Relaxed point defects in Cu2CdGeS4 (Pmn21)

Each is one defect in a periodic cell, named by the atoms that it adds and removes. Nearby atoms may have rearranged, and its site needn't be the most stable one. Unless it was free, the lattice is the bulk crystal's, which may come from another functional.

Cd in place of one Ge atom (Cd9Cu16Ge7S32, charge -2), relaxed in r2SCAN:
64
Lattice="7.6973 6.535 -6.2931 7.6973 -6.535 -6.2931 -7.6973 6.535 -6.2931" pbc="T T T"
S 7.697 4.597 -16.707
S 5.613 7.538 -16.642
Cu 5.758 5.387 -15.791
S 3.795 1.971 -13.563
S 11.594 1.968 -13.564
S 5.908 5.454 -13.516
S 3.848 8.458 -13.549
S 1.783 5.563 -13.412
S 7.695 2.229 -13.197
Ge 7.697 4.407 -12.665
Cu 1.905 1.122 -12.617
Cu 13.484 1.125 -12.616
Cu 5.729 1.158 -12.621
Cu 9.651 1.156 -12.627
Cd 3.836 4.3 -12.626
Cu 5.745 7.601 -12.626
Cu 1.9 7.725 -12.63
S -0.001 4.611 -10.37
S 7.697 4.607 -10.416
S -2.073 7.593 -10.367
S 2.071 7.594 -10.369
S 2.082 1.003 -10.349
S 5.612 0.998 -10.346
S 9.781 0.997 -10.348
S 5.615 7.527 -10.349
S 7.696 -1.918 -10.163
S 3.868 -2.255 -10.098
S 11.525 -2.255 -10.098
S 3.86 4.257 -10.1
Cu 1.938 -1.147 -9.496
Ge 3.85 2.094 -9.498
Ge 11.543 2.093 -9.498
Cd 7.697 2.216 -9.535
Cu -1.97 5.441 -9.519
Cu 1.964 5.444 -9.517
Cu 5.765 5.396 -9.464
Ge 3.861 8.65 -9.51
Cu 5.745 -1.106 -9.396
Cu 9.648 -1.107 -9.397
Cd -0.001 2.23 -9.417
Cd -0.001 8.762 -9.445
S 3.848 1.925 -7.255
S -1.945 5.641 -7.283
S 1.944 5.639 -7.282
S 1.789 -1.082 -7.221
S -5.927 5.522 -7.192
S 5.929 5.524 -7.193
S 5.913 -0.973 -7.119
S -0.001 2.013 -6.976
S 7.695 2.29 -6.981
S 7.696 -4.268 -6.912
Cd -3.79 4.325 -6.363
Cd 3.792 4.327 -6.363
Ge 7.697 4.448 -6.367
Cd 3.861 -2.238 -6.334
Ge 7.697 -2.094 -6.32
Cu 1.951 1.067 -6.332
Cu 5.793 1.187 -6.335
Cd -0.002 4.413 -6.339
S 2.081 0.992 -4.056
S 3.834 -2.279 -3.808
Cu 1.93 -1.139 -3.169
Ge 3.835 2.115 -3.217
Cd -0.001 2.263 -3.205

Cd in place of one Ge atom (Cd9Cu16Ge7S32, charge -1, atomic moments summing to 0.9 μB), loosely relaxed in r2SCAN:
64
Lattice="7.6973 6.535 -6.2931 7.6973 -6.535 -6.2931 -7.6973 6.535 -6.2931" pbc="T T T"
S 7.697 4.602 -16.704
S 5.614 7.537 -16.642
Cu 5.752 5.385 -15.797
S 3.798 1.97 -13.555
S 11.594 1.97 -13.557
S 5.911 5.446 -13.52
S 3.855 8.46 -13.544
S 1.776 5.559 -13.412
S 7.696 2.24 -13.201
Ge 7.697 4.408 -12.654
Cu 1.903 1.13 -12.62
Cu 13.488 1.131 -12.619
Cu 5.734 1.164 -12.631
Cu 9.654 1.166 -12.634
Cd 3.834 4.3 -12.628
Cu 5.752 7.582 -12.632
Cu 1.904 7.725 -12.636
S -0.001 4.623 -10.367
S 7.697 4.608 -10.406
S -2.073 7.597 -10.37
S 2.07 7.596 -10.372
S 2.082 1.003 -10.349
S 5.614 1.003 -10.345
S 9.78 1.003 -10.346
S 5.612 7.524 -10.347
S 3.867 -2.264 -10.101
S 11.525 -2.263 -10.1
S 7.696 -1.915 -10.123
S 3.858 4.252 -10.1
Cu 1.945 -1.15 -9.503
Ge 3.848 2.09 -9.495
Ge 11.546 2.09 -9.495
Cd 7.698 2.219 -9.529
Cu -1.969 5.444 -9.52
Cu 1.965 5.445 -9.518
Cu 5.761 5.39 -9.469
Ge 3.858 8.643 -9.506
Cu 5.734 -1.105 -9.395
Cu 9.658 -1.105 -9.396
Cd -0.001 2.222 -9.43
Cd -0.001 8.768 -9.448
S 3.84 1.927 -7.251
S -1.951 5.651 -7.29
S 1.949 5.651 -7.288
S 1.784 -1.087 -7.226
S -5.933 5.531 -7.195
S 5.932 5.532 -7.196
S 5.919 -0.975 -7.118
S -0.001 1.997 -6.985
S 7.695 2.29 -6.978
S 7.696 -4.262 -6.913
Cd -3.808 4.335 -6.37
Cd 3.806 4.337 -6.369
Ge 7.696 4.448 -6.365
Cd 3.861 -2.236 -6.336
Ge 7.697 -2.096 -6.316
Cu 1.944 1.048 -6.338
Cu 5.788 1.189 -6.341
Cd -0.001 4.409 -6.322
S 2.083 0.989 -4.054
S 3.836 -2.283 -3.808
Cu 1.934 -1.144 -3.174
Ge 3.836 2.109 -3.211
Cd -0.002 2.252 -3.196

Ge in place of one S atom (Cd8Cu16Ge9S31, charge -2), relaxed in r2SCAN:
64
Lattice="7.6973 6.535 -6.2931 7.6973 -6.535 -6.2931 -7.6973 6.535 -6.2931" pbc="T T T"
S 7.693 4.555 -16.678
S 5.661 7.571 -16.638
Cu 5.772 5.422 -15.788
S 3.872 1.869 -13.535
S 11.619 2.012 -13.53
S 1.731 5.502 -13.501
S 5.843 5.55 -13.506
S 3.846 8.466 -13.536
S 7.737 2.302 -13.183
Cd 3.801 4.251 -12.703
Cu 1.9 7.667 -12.688
Cu 1.916 1.141 -12.594
Cu 5.834 1.085 -12.637
Cu 13.506 1.082 -12.629
Cu 9.667 1.266 -12.566
Ge 7.623 4.476 -12.644
Cu 5.741 7.646 -12.573
S 7.644 -1.966 -10.388
S 5.639 0.998 -10.354
S 0.046 4.622 -10.396
S 7.709 4.63 -10.385
S 2.117 7.575 -10.425
S 2.071 1.022 -10.326
S 9.798 0.999 -10.338
S -2.036 7.54 -10.327
S 5.619 7.52 -10.308
S 3.923 4.233 -10.171
S 3.825 -2.26 -10.061
S 11.56 -2.295 -10.032
Cu 2.02 5.374 -9.643
Cu 9.584 -1.179 -9.496
Cu 1.899 -1.123 -9.458
Cu 5.75 -1.129 -9.47
Ge 3.872 2.092 -9.489
Ge 11.562 2.097 -9.487
Cd 7.718 2.235 -9.52
Ge 3.858 8.639 -9.484
Cd 0.02 2.284 -9.383
Cu -1.902 5.389 -9.441
Cu 5.78 5.379 -9.41
Cd 0.063 8.705 -9.428
Ge 1.825 5.773 -7.378
S 3.872 1.891 -7.26
S 1.716 -0.981 -7.191
S 5.894 -0.999 -7.199
S -5.926 5.524 -7.178
S -1.852 5.469 -7.163
S 5.912 5.466 -7.149
S 7.707 -4.301 -6.974
S 7.691 2.265 -6.963
S -0.068 2.241 -6.875
Ge 0.117 4.509 -6.409
Cd 3.79 -2.171 -6.334
Ge 7.645 -2.134 -6.347
Cu 5.795 1.134 -6.302
Cu 1.903 1.18 -6.346
Cd -3.867 4.286 -6.309
Cd 3.614 4.347 -6.346
Ge 7.693 4.428 -6.346
S 2.114 0.999 -4.063
S 3.866 -2.263 -3.792
Cu 1.952 -1.127 -3.158
Ge 3.879 2.086 -3.188
Cd 0.023 2.233 -3.232

Ge in place of one S atom (Cd8Cu16Ge9S31, charge -1, atomic moments summing to 0.6 μB), relaxed in r2SCAN:
64
Lattice="7.6973 6.535 -6.2931 7.6973 -6.535 -6.2931 -7.6973 6.535 -6.2931" pbc="T T T"
S 7.7 4.578 -16.685
S 5.646 7.536 -16.646
Cu 5.777 5.4 -15.76
S 3.851 8.442 -13.571
S 3.865 1.888 -13.521
S 11.614 1.972 -13.547
S 1.755 5.502 -13.5
S 5.892 5.54 -13.481
S 7.68 2.294 -13.215
Cd 3.83 4.266 -12.662
Cu 1.902 7.669 -12.712
Cu 1.92 1.14 -12.59
Cu 5.806 1.066 -12.623
Cu 13.512 1.081 -12.634
Cu 9.653 1.344 -12.599
Ge 7.66 4.465 -12.63
Cu 5.762 7.672 -12.596
S 7.642 -1.949 -10.377
S 9.78 0.992 -10.36
S 0.001 4.601 -10.408
S 7.702 4.619 -10.384
S 2.098 7.621 -10.446
S 2.067 1.013 -10.319
S 5.621 1.005 -10.34
S -2.058 7.533 -10.325
S 5.623 7.535 -10.326
S 3.838 -2.258 -10.064
S 3.876 4.257 -10.112
S 11.562 -2.295 -10.019
Cu 1.969 5.458 -9.697
Cu 9.592 -1.174 -9.499
Cu 1.912 -1.132 -9.457
Cu 5.745 -1.122 -9.452
Ge 3.852 2.094 -9.471
Ge 11.563 2.081 -9.514
Cd 7.699 2.231 -9.506
Ge 3.861 8.645 -9.504
Cd 0.024 8.736 -9.466
Cd 0.002 2.248 -9.409
Cu -1.927 5.393 -9.437
Cu 5.772 5.395 -9.437
Ge 1.875 5.722 -7.363
S 1.743 -1.002 -7.187
S 5.913 -1.002 -7.18
S 3.866 1.896 -7.241
S -5.91 5.526 -7.174
S -1.844 5.464 -7.165
S 5.935 5.476 -7.172
S 7.706 -4.29 -6.956
S 7.691 2.267 -6.959
S -0.032 2.253 -6.894
Ge 7.674 -2.126 -6.358
Ge 7.707 4.435 -6.351
Ge 0.089 4.497 -6.376
Cd 3.823 -2.199 -6.332
Cu 5.793 1.139 -6.301
Cu 1.911 1.156 -6.33
Cd -3.864 4.263 -6.316
Cd 3.695 4.336 -6.31
S 2.1 0.997 -4.046
S 3.853 -2.279 -3.788
Cu 1.944 -1.133 -3.157
Ge 3.866 2.084 -3.174
Cd 0.022 2.24 -3.219

Ge in place of one Cu atom (Cd8Cu15Ge9S32, charge +3), loosely relaxed in r2SCAN:
64
Lattice="7.6973 6.535 -6.2931 7.6973 -6.535 -6.2931 -7.6973 6.535 -6.2931" pbc="T T T"
S 7.673 4.614 -16.674
S 5.595 7.525 -16.652
Cu 5.751 5.404 -15.753
S 3.832 8.43 -13.556
S 11.557 1.934 -13.538
S 3.838 1.954 -13.52
S 1.792 5.536 -13.501
S 5.946 5.55 -13.494
S 7.679 2.28 -13.217
Ge 1.911 1.092 -12.664
Cu 5.77 1.148 -12.596
Cu 9.612 1.147 -12.617
Cu 13.464 1.082 -12.638
Ge 7.705 4.449 -12.641
Ge 0.041 4.517 -12.589
Cd 3.889 4.451 -12.581
Cu 1.911 7.667 -12.599
Cu 5.772 7.68 -12.611
S 7.692 -1.908 -10.394
S 2.048 1.013 -10.366
S 0.028 4.627 -10.365
S 7.71 4.631 -10.394
S 5.638 0.993 -10.337
S 9.761 0.994 -10.347
S -2.075 7.529 -10.342
S 2.065 7.544 -10.328
S 5.589 7.52 -10.342
S 3.852 -2.261 -10.073
S 11.54 -2.269 -10.062
S 3.845 4.281 -10.066
Cu 1.92 -1.148 -9.492
Cu 5.765 -1.136 -9.456
Cu 9.629 -1.133 -9.48
Ge 3.945 2.143 -9.489
Ge 11.519 2.088 -9.505
Cd 7.724 2.257 -9.516
Cu -1.928 5.392 -9.467
Cu 5.771 5.393 -9.475
Ge 3.836 8.632 -9.487
Cd 0.009 8.761 -9.46
Cd -0.156 2.289 -9.435
Cu 1.948 5.42 -9.44
S 3.856 1.894 -7.269
S 5.939 -1.055 -7.186
S 1.777 -1.007 -7.224
S -5.889 5.508 -7.197
S 1.789 5.55 -7.183
S 5.901 5.498 -7.209
S -1.755 5.555 -7.202
S 7.69 -4.327 -6.964
S 7.715 2.273 -6.952
S -0.008 2.289 -6.924
Cu 1.9 1.132 -6.373
Cd 3.822 -2.243 -6.313
Cu 5.802 1.097 -6.337
Cd -3.678 4.197 -6.297
Cd 3.809 4.283 -6.334
Ge 7.599 4.394 -6.298
Ge 0.023 4.468 -6.349
S 2.054 0.991 -4.089
S 3.855 -2.269 -3.766
Cd -0.041 2.232 -3.351
Ge 3.826 2.09 -3.324
Cu 1.96 -1.108 -3.177

Ge in place of one Cu atom (Cd8Cu15Ge9S32, charge +1), loosely relaxed in r2SCAN:
64
Lattice="7.6973 6.535 -6.2931 7.6973 -6.535 -6.2931 -7.6973 6.535 -6.2931" pbc="T T T"
S 7.722 4.626 -16.713
S 5.639 7.524 -16.638
Cu 5.782 5.386 -15.77
S 11.517 1.907 -13.551
S 3.856 8.36 -13.576
S 3.938 2.007 -13.536
S 1.755 5.534 -13.502
S 5.942 5.525 -13.5
S 7.698 2.257 -13.236
Ge 1.799 0.975 -12.733
Ge 7.698 4.419 -12.652
Cu 5.803 1.118 -12.578
Cu 9.6 1.134 -12.61
Cu 13.427 1.1 -12.606
Cd 3.847 4.405 -12.592
Cu 1.9 7.669 -12.626
Cu 5.799 7.66 -12.614
S 7.696 -1.871 -10.404
S 0.009 4.646 -10.406
S 7.691 4.605 -10.417
S 2.073 7.563 -10.358
S 5.616 1.028 -10.314
S 9.776 1.009 -10.348
S -2.07 7.544 -10.298
S 5.612 7.523 -10.345
S 2.082 1.049 -10.181
S 3.859 -2.272 -10.063
S 11.549 -2.252 -10.077
S 3.846 4.294 -10.059
Cu 5.757 -1.112 -9.459
Cu 9.638 -1.122 -9.476
Ge 11.555 2.083 -9.515
Cd 7.72 2.243 -9.48
Cd -0.067 2.299 -9.46
Cu -1.921 5.394 -9.451
Cu 1.934 5.439 -9.477
Cu 5.775 5.395 -9.463
Ge 3.848 8.621 -9.493
Cd 0.016 8.792 -9.479
Cu 1.947 -1.147 -9.45
Ge 3.894 2.151 -9.424
S -5.818 5.097 -7.339
S 1.775 -1.01 -7.177
S 5.863 -0.9 -7.192
S 3.814 2.001 -7.19
S -1.77 5.532 -7.184
S 1.78 5.548 -7.208
S 5.997 5.528 -7.2
S 7.439 -4.083 -7.05
S 7.643 2.183 -6.93
S -0.005 2.292 -6.921
Cd 3.859 -2.259 -6.374
Ge 7.628 -1.97 -6.357
Ge 7.705 4.331 -6.357
Cu 1.897 1.129 -6.299
Cu 5.707 1.192 -6.255
Cd -3.682 4.128 -6.284
Cd 3.873 4.385 -6.33
Ge 0.021 4.465 -6.349
S 2.064 1.007 -4.004
S 3.909 -2.294 -3.832
Cu 1.976 -1.194 -3.299
Cd -0.035 2.286 -3.301
Ge 3.855 2.118 -3.226

Ge in place of one Cd atom (Cd7Cu16Ge9S32, charge +2), relaxed in r2SCAN:
64
Lattice="7.6973 6.535 -6.2931 7.6973 -6.535 -6.2931 -7.6973 6.535 -6.2931" pbc="T T T"
S 7.697 4.585 -16.73
S 5.804 7.627 -16.597
Cu 5.793 5.435 -15.798
S 3.826 1.899 -13.559
S 11.57 1.898 -13.558
S 1.771 5.522 -13.478
S 5.927 5.514 -13.511
S 3.849 8.468 -13.544
S 7.697 2.261 -13.227
Cd 3.868 4.273 -12.665
Ge 7.698 4.43 -12.654
Cu 5.813 7.676 -12.685
Cu 1.881 1.122 -12.588
Cu 5.767 1.145 -12.623
Cu 9.627 1.146 -12.623
Cu 13.514 1.12 -12.586
Cu 1.909 7.677 -12.621
S 7.698 -1.929 -10.446
S 5.532 0.989 -10.356
S 9.864 0.989 -10.357
S 0.001 4.429 -10.351
S 7.698 4.585 -10.41
S -2.06 7.52 -10.35
S 2.061 7.519 -10.351
S 5.621 7.564 -10.408
S 1.894 1.094 -10.306
S 3.822 -2.256 -10.074
S 11.57 -2.258 -10.075
S 3.85 4.294 -10.102
Cu 1.902 -1.097 -9.504
Cu 5.765 -1.145 -9.474
Cu 9.629 -1.143 -9.472
Ge 3.836 2.159 -9.47
Cd 7.698 2.194 -9.545
Ge 11.561 2.158 -9.471
Ge 0.001 2.27 -9.51
Cu -1.894 5.368 -9.499
Cu 1.894 5.369 -9.498
Cu 5.783 5.442 -9.501
Ge 3.842 8.624 -9.514
Cd 0.001 8.767 -9.482
S 3.85 1.933 -7.251
S 1.771 -1.021 -7.217
S 5.927 -1.013 -7.187
S -5.922 5.531 -7.209
S -1.789 5.543 -7.219
S 1.79 5.543 -7.218
S 5.923 5.531 -7.211
S 0 2.269 -7.15
S 7.697 -4.296 -6.996
S 7.697 2.258 -6.989
Cd 3.831 -2.262 -6.371
Ge 7.698 -2.145 -6.435
Cu 1.886 1.141 -6.393
Ge 7.698 4.421 -6.386
Ge 0.001 4.505 -6.404
Cu 5.789 1.141 -6.327
Cd -3.86 4.309 -6.331
Cd 3.862 4.309 -6.331
S 2.077 1.028 -4.116
S 3.847 -2.24 -3.808
Cd 0.001 2.223 -3.251
Cu 1.913 -1.091 -3.205
Ge 3.856 2.087 -3.221

Ge in place of one Cd atom (Cd7Cu16Ge9S32, charge +1, atomic moments summing to 0.8 μB), relaxed in r2SCAN:
64
Lattice="7.6973 6.535 -6.2931 7.6973 -6.535 -6.2931 -7.6973 6.535 -6.2931" pbc="T T T"
S 7.697 4.613 -16.72
S 5.624 7.55 -16.647
Cu 5.765 5.412 -15.789
S 3.846 1.919 -13.567
S 11.55 1.919 -13.566
S 3.837 8.462 -13.562
S 1.772 5.521 -13.483
S 5.927 5.535 -13.509
S 7.697 2.276 -13.25
Cd 3.866 4.288 -12.658
Ge 7.698 4.441 -12.664
Cu 5.802 7.695 -12.667
Cu 1.909 1.135 -12.61
Cu 5.781 1.144 -12.628
Cu 9.614 1.145 -12.629
Cu 13.487 1.133 -12.609
Cu 1.91 7.672 -12.621
S 7.698 -1.932 -10.423
S 2.073 1.019 -10.354
S 5.62 0.996 -10.355
S 9.775 0.996 -10.356
S 0.001 4.52 -10.372
S 7.698 4.612 -10.421
S -2.066 7.53 -10.35
S 5.624 7.553 -10.386
S 2.068 7.531 -10.35
S 3.842 -2.27 -10.093
S 11.551 -2.271 -10.093
S 3.851 4.272 -10.103
Cu 1.93 -1.119 -9.496
Cu 5.767 -1.145 -9.472
Cu 9.627 -1.144 -9.471
Ge 3.878 2.115 -9.502
Ge 11.518 2.113 -9.502
Ge 0 2.224 -9.545
Cd 7.697 2.242 -9.512
Cu -1.914 5.375 -9.49
Cu 1.914 5.377 -9.489
Cu 5.77 5.42 -9.497
Ge 3.849 8.624 -9.516
Cd 0.001 8.779 -9.504
S 3.861 1.928 -7.269
S 1.771 -1 -7.216
S 5.926 -1.015 -7.19
S -5.922 5.535 -7.214
S -1.78 5.539 -7.211
S 1.781 5.538 -7.21
S 5.924 5.535 -7.215
S 0 2.292 -7.051
S 7.698 -4.282 -6.96
S 7.698 2.271 -6.961
Cd 3.832 -2.247 -6.365
Ge 7.698 -2.121 -6.385
Cu 1.896 1.159 -6.374
Cd -3.856 4.3 -6.352
Cd 3.858 4.3 -6.352
Ge 7.698 4.438 -6.378
Ge 0.001 4.474 -6.379
Cu 5.788 1.136 -6.328
S 2.074 1.016 -4.093
S 3.845 -2.265 -3.81
Cu 1.927 -1.114 -3.202
Ge 3.851 2.087 -3.224
Cd 0.001 2.225 -3.224

One Cu vacancy (Cd20Cu39Ge20S80, charge -1), relaxed in r2SCAN:
159
Lattice="15.3947 0 0 7.6973 -6.535 -12.5861 7.6973 13.0699 -6.2931" pbc="T T T"
S 15.407 4.6 -16.698
S 23.093 4.598 -16.693
S 17.523 7.551 -16.679
S 21.026 7.561 -16.635
S 25.168 7.552 -16.636
S 28.723 7.554 -16.636
S 19.235 4.288 -16.372
S 26.942 4.274 -16.369
Ge 19.252 2.114 -15.8
Ge 26.944 2.096 -15.787
Cd 15.396 2.234 -15.783
Cd 23.094 2.225 -15.777
Cu 13.476 5.41 -15.784
Cu 21.161 5.418 -15.785
Cu 25.022 5.415 -15.781
Cu 17.322 5.475 -15.757
S 19.251 1.935 -13.551
S 26.951 8.463 -13.551
S 13.581 -1.042 -13.465
S 17.153 -1.011 -13.476
S 21.298 -0.984 -13.478
S 24.853 -1.021 -13.465
S 11.552 1.921 -13.54
S 13.622 5.527 -13.491
S 17.163 5.538 -13.476
S 21.322 5.529 -13.495
S 24.867 5.535 -13.49
S 19.256 8.463 -13.524
S 15.398 8.801 -13.264
S 15.376 -4.279 -13.22
S 23.121 -4.26 -13.172
S 15.393 2.246 -13.228
S 23.112 2.255 -13.226
S 23.103 8.799 -13.227
Ge 23.058 -2.116 -12.653
Ge 15.393 4.427 -12.652
Ge 23.095 4.434 -12.655
Cu 13.426 -5.385 -12.64
Cu 17.296 -5.397 -12.631
Cu 21.203 -5.381 -12.64
Cd 11.503 -2.351 -12.637
Cd 19.24 -2.238 -12.635
Ge 15.375 -2.103 -12.639
Cu 9.63 1.109 -12.596
Cu 13.481 1.101 -12.606
Cu 17.328 1.137 -12.612
Cu 21.188 1.152 -12.608
Cd 11.546 4.298 -12.64
Cd 19.241 4.306 -12.64
Cu 13.5 7.675 -12.628
Cu 17.303 7.684 -12.62
Cu 21.193 7.665 -12.617
Cu 25.021 7.674 -12.616
S 7.674 -1.918 -10.402
S 15.384 -1.921 -10.393
S 15.389 4.603 -10.404
S 23.09 4.608 -10.406
S 9.775 0.999 -10.319
S 13.319 1.003 -10.327
S 17.469 1.007 -10.333
S 21.016 1.012 -10.332
S 13.321 7.547 -10.344
S 17.469 7.546 -10.336
S 21.024 7.55 -10.333
S 9.774 7.55 -10.333
S 11.538 -2.272 -10.078
S 19.229 -2.254 -10.083
S 11.542 4.28 -10.086
S 19.238 4.284 -10.087
S 11.532 10.819 -10.08
S 19.233 10.816 -10.072
Ge 11.528 -4.453 -9.485
Ge 19.252 -4.43 -9.506
Cd 7.775 -4.321 -9.548
Cd 15.395 -4.294 -9.481
Cu 9.611 -1.145 -9.46
Cu 13.448 -1.142 -9.454
Cu 17.309 -1.131 -9.455
Cu 21.148 -1.133 -9.459
Ge 11.548 2.105 -9.493
Ge 19.243 2.109 -9.499
Cd 7.7 2.236 -9.482
Cd 15.393 2.235 -9.479
Cu 9.623 5.408 -9.475
Cu 13.463 5.406 -9.475
Cu 17.316 5.406 -9.475
Cu 21.162 5.404 -9.477
Ge 11.551 8.646 -9.497
Ge 19.246 8.639 -9.497
Cd 15.394 8.773 -9.482
Cd 23.099 8.779 -9.463
S 19.25 1.928 -7.254
S 11.568 8.485 -7.252
S 5.915 -1.004 -7.184
S 9.469 -1.005 -7.181
S 13.616 -0.998 -7.178
S 17.164 -1 -7.179
S 11.554 1.932 -7.245
S 9.472 5.532 -7.189
S 13.62 5.527 -7.189
S 17.167 5.519 -7.188
S 21.312 5.514 -7.191
S 19.254 8.453 -7.25
S 9.435 12.096 -7.182
S 13.61 12.054 -7.179
S 17.163 12.059 -7.183
S 21.31 12.056 -7.173
S 7.704 2.258 -6.935
S 15.4 2.255 -6.933
S 7.698 8.777 -6.922
S 15.415 8.785 -6.934
Ge 7.692 -2.105 -6.357
Ge 7.698 4.434 -6.351
Ge 7.724 10.969 -6.371
Ge 15.387 10.963 -6.353
Cd 11.544 -2.237 -6.33
Cd 19.238 -2.239 -6.332
Ge 15.39 -2.097 -6.344
Cu 5.784 1.139 -6.312
Cu 9.624 1.136 -6.319
Cu 13.482 1.146 -6.293
Cu 17.328 1.149 -6.304
Cd 11.544 4.306 -6.326
Cd 19.237 4.292 -6.313
Ge 15.392 4.428 -6.344
Cu 9.644 7.683 -6.324
Cu 13.496 7.674 -6.325
Cu 17.331 7.656 -6.309
Cu 21.184 7.652 -6.311
Cd 19.242 10.827 -6.335
Cd 11.473 10.882 -6.348
S 7.686 -1.93 -4.109
S 15.381 -1.925 -4.101
S 7.691 4.605 -4.104
S 15.386 4.585 -4.099
S 5.632 1.006 -4.043
S 9.777 1.012 -4.038
S 13.341 1.024 -4.019
S 17.486 1.009 -4.042
S 5.622 7.531 -4.033
S 9.781 7.542 -4.041
S 13.324 7.539 -4.047
S 17.473 7.529 -4.033
S 3.841 4.268 -3.776
S 11.537 4.281 -3.781
Cu 5.755 -1.131 -3.157
Cu 9.611 -1.121 -3.168
Cu 13.451 -1.123 -3.155
Ge 3.868 2.093 -3.167
Ge 11.554 2.104 -3.199
Cd 7.696 2.231 -3.176
Cu 5.761 5.388 -3.164
Cu 9.616 5.405 -3.171
Cu 13.463 5.398 -3.171
Cu 17.309 5.388 -3.162
Cu 17.299 -1.132 -3.143
Cd 15.438 2.222 -3.095
S 3.781 1.847 -0.976
S 11.542 1.921 -0.956

Cu in place of one Cd atom (Cd19Cu41Ge20S80, charge -1), relaxed in r2SCAN:
160
Lattice="15.3947 0 0 7.6973 -6.535 -12.5861 7.6973 13.0699 -6.2931" pbc="T T T"
S 15.394 4.605 -16.683
S 23.089 4.621 -16.697
S 20.976 7.557 -16.631
S 25.21 7.561 -16.633
S 17.303 7.657 -16.551
S 28.883 7.659 -16.554
S 19.217 4.308 -16.367
S 26.963 4.308 -16.366
Ge 19.241 2.126 -15.793
Ge 26.95 2.125 -15.793
Cd 15.395 2.239 -15.777
Cd 23.092 2.248 -15.778
Cu 21.152 5.419 -15.77
Cu 25.028 5.425 -15.777
Cu 13.481 5.496 -15.767
Cu 17.308 5.498 -15.766
S 13.615 -1.012 -13.478
S 17.172 -1.01 -13.476
S 21.329 -1.021 -13.471
S 24.854 -1.019 -13.472
S 11.555 1.931 -13.544
S 19.26 1.933 -13.544
S 13.624 5.532 -13.477
S 17.162 5.535 -13.477
S 21.32 5.531 -13.489
S 24.863 5.532 -13.493
S 19.228 8.462 -13.544
S 26.957 8.462 -13.545
S 15.392 8.796 -13.428
S 15.389 -4.278 -13.218
S 23.093 -4.285 -13.25
S 15.407 2.248 -13.23
S 23.103 2.255 -13.231
S 23.092 8.795 -13.232
Ge 15.394 4.43 -12.65
Ge 23.093 4.432 -12.651
Cu 13.462 -5.406 -12.614
Cu 17.319 -5.395 -12.615
Cd 11.529 -2.235 -12.608
Cd 19.258 -2.234 -12.606
Ge 15.393 -2.1 -12.636
Ge 23.093 -2.134 -12.581
Cu 9.626 1.124 -12.61
Cu 13.489 1.135 -12.607
Cu 17.336 1.137 -12.608
Cu 21.191 1.124 -12.609
Cd 11.552 4.308 -12.634
Cd 19.233 4.31 -12.634
Cu 13.531 7.694 -12.639
Cu 17.256 7.696 -12.64
Cu 21.164 7.677 -12.627
Cu 25.021 7.677 -12.63
Cu 9.603 -5.396 -12.536
Cu 21.186 -5.391 -12.541
S 15.387 -1.936 -10.388
S 15.391 4.6 -10.397
S 23.089 4.6 -10.4
S 13.322 7.554 -10.357
S 17.463 7.55 -10.357
S 7.7 -2.123 -10.345
S 9.765 0.989 -10.335
S 13.315 1.003 -10.331
S 17.476 1.002 -10.329
S 21.027 0.987 -10.337
S 9.772 7.55 -10.345
S 21.014 7.551 -10.343
S 11.54 -2.251 -10.072
S 19.243 -2.248 -10.07
S 11.54 4.277 -10.084
S 19.241 4.276 -10.083
S 11.53 10.825 -10.09
S 19.24 10.82 -10.09
Ge 11.463 -4.434 -9.505
Ge 19.331 -4.432 -9.506
Cu 7.701 -4.27 -9.459
Cd 15.396 -4.328 -9.497
Cu 9.577 -1.164 -9.495
Cu 21.219 -1.169 -9.498
Cu 13.456 -1.138 -9.453
Cu 17.315 -1.136 -9.454
Ge 11.535 2.097 -9.499
Ge 19.259 2.095 -9.499
Cd 7.697 2.224 -9.483
Cd 15.394 2.23 -9.485
Cu 9.623 5.408 -9.48
Cu 13.461 5.413 -9.482
Cu 17.32 5.413 -9.482
Cu 21.16 5.407 -9.48
Ge 11.551 8.649 -9.51
Ge 19.235 8.646 -9.508
Cd 15.394 8.78 -9.492
Cd 23.092 8.773 -9.481
S 11.561 8.473 -7.258
S 19.253 8.473 -7.256
S 5.933 -1.002 -7.206
S 9.459 -1.003 -7.205
S 13.617 -1.004 -7.177
S 17.167 -1.005 -7.177
S 11.548 1.932 -7.248
S 19.253 1.934 -7.247
S 9.471 5.534 -7.195
S 13.618 5.535 -7.199
S 17.167 5.537 -7.197
S 21.316 5.533 -7.196
S 9.469 12.076 -7.17
S 13.622 12.063 -7.206
S 17.166 12.068 -7.201
S 21.317 12.077 -7.168
S 7.698 2.261 -6.932
S 15.397 2.261 -6.938
S 7.711 8.797 -6.933
S 15.408 8.797 -6.94
Ge 7.695 -2.162 -6.409
Cd 11.517 -2.237 -6.356
Cd 19.269 -2.237 -6.356
Ge 7.696 4.437 -6.354
Ge 15.393 4.44 -6.357
Ge 15.395 10.974 -6.359
Ge 15.391 -2.101 -6.343
Cu 5.785 1.125 -6.312
Cu 9.616 1.127 -6.325
Cu 13.48 1.14 -6.312
Cu 17.321 1.142 -6.322
Cd 11.545 4.304 -6.333
Cd 19.239 4.306 -6.332
Cu 9.635 7.677 -6.322
Cu 13.494 7.677 -6.324
Cu 17.327 7.678 -6.319
Cu 21.189 7.677 -6.323
Cd 11.546 10.847 -6.33
Cd 19.242 10.847 -6.328
Ge 7.697 10.975 -6.34
S 7.693 -1.943 -4.141
S 15.382 -1.923 -4.093
S 7.692 4.608 -4.104
S 15.388 4.624 -4.114
S 5.62 1.018 -4.036
S 9.772 1.015 -4.042
S 13.318 1.015 -4.038
S 17.466 1.014 -4.044
S 5.623 7.546 -4.045
S 9.776 7.546 -4.042
S 13.318 7.556 -4.045
S 17.474 7.557 -4.04
S 3.839 4.282 -3.785
S 11.542 4.282 -3.786
Cu 5.769 -1.133 -3.197
Cu 9.612 -1.131 -3.192
Cu 13.451 -1.122 -3.15
Cu 17.31 -1.116 -3.154
Ge 3.841 2.105 -3.188
Ge 11.548 2.105 -3.187
Cd 7.699 2.235 -3.177
Cd 15.394 2.255 -3.181
Cu 5.762 5.403 -3.172
Cu 9.62 5.405 -3.172
Cu 13.461 5.41 -3.17
Cu 17.314 5.412 -3.17
S 3.826 1.921 -0.942
S 11.564 1.923 -0.942
